Relaxed structures: Pm-3m ScF3(100) on Cmcm DyCl3(001)

4 cells of ScF3(100) on 3 of DyCl3(001), with [010] along [310]; the film is strained by +3.5% and −0.6% in the plane and +0.0% along its normal. The learned potential PET-MAD placed the film on the substrate, for up to three pairs of terminations. DFT then relaxed up to 6 Å on each side of the interface, with the rest of the substrate held and the rest of the film rigid, and the same atoms of each slab alone.

The strained slab of Pm-3m ScF3(100) alone (60 F and 20 Sc atoms), relaxed in r2SCAN+rVV10:
80
Lattice="5.6654 5.8993 0 -5.6654 5.8993 0 0 0 33.6" pbc="T T F"
F -0.607 1.7 6.786
F -0.607 7.6 6.786
Sc -0.61 1.698 8.617
Sc -0.61 7.597 8.617
F -2.057 3.216 8.687
F 0.834 3.218 8.691
F -4.829 6.079 8.686
F -2.055 6.077 8.685
F 0.836 6.079 8.686
F 3.611 6.077 8.685
F -2.057 9.115 8.687
F 0.834 9.118 8.691
Sc -3.443 4.647 8.846
Sc 2.223 4.647 8.846
F -0.61 1.697 10.755
F -3.442 4.651 10.772
F 2.224 4.651 10.772
F -0.61 7.597 10.755
Sc -0.61 1.698 12.77
F -2.026 3.173 12.77
F 0.807 3.173 12.77
Sc -3.442 4.648 12.77
Sc 2.223 4.648 12.77
F -4.859 6.123 12.77
F -2.026 6.123 12.77
F 0.807 6.123 12.77
F 3.639 6.123 12.77
Sc -0.61 7.598 12.77
F -2.026 9.072 12.77
F 0.807 9.072 12.77
F -0.61 1.698 14.785
F -3.442 4.648 14.785
F 2.223 4.648 14.785
F -0.61 7.598 14.785
Sc -0.61 1.698 16.8
F -2.026 3.173 16.8
F 0.807 3.173 16.8
Sc -3.442 4.648 16.8
Sc 2.223 4.648 16.8
F -4.859 6.123 16.8
F -2.026 6.123 16.8
F 0.807 6.123 16.8
F 3.639 6.123 16.8
Sc -0.61 7.598 16.8
F -2.026 9.072 16.8
F 0.807 9.072 16.8
F -0.61 1.698 18.815
F -3.442 4.648 18.815
F 2.223 4.648 18.815
F -0.61 7.598 18.815
Sc -0.61 1.698 20.83
F -2.026 3.173 20.83
F 0.807 3.173 20.83
Sc -3.442 4.648 20.83
Sc 2.223 4.648 20.83
F -4.859 6.123 20.83
F -2.026 6.123 20.83
F 0.807 6.123 20.83
F 3.639 6.123 20.83
Sc -0.61 7.598 20.83
F -2.026 9.072 20.83
F 0.807 9.072 20.83
F -0.607 1.702 22.822
F -3.446 4.648 22.843
F 2.219 4.648 22.843
F -0.607 7.602 22.822
Sc -0.612 1.693 24.746
Sc -0.612 7.593 24.746
F -1.995 3.123 24.937
F 0.776 3.121 24.939
F -4.901 6.156 24.936
F -2.002 6.169 24.916
F 0.765 6.156 24.936
F 3.663 6.169 24.916
F -1.995 9.022 24.937
F 0.776 9.021 24.939
Sc -3.444 4.642 25.012
Sc 2.221 4.642 25.012
F -3.429 4.672 26.839
F 2.236 4.672 26.839
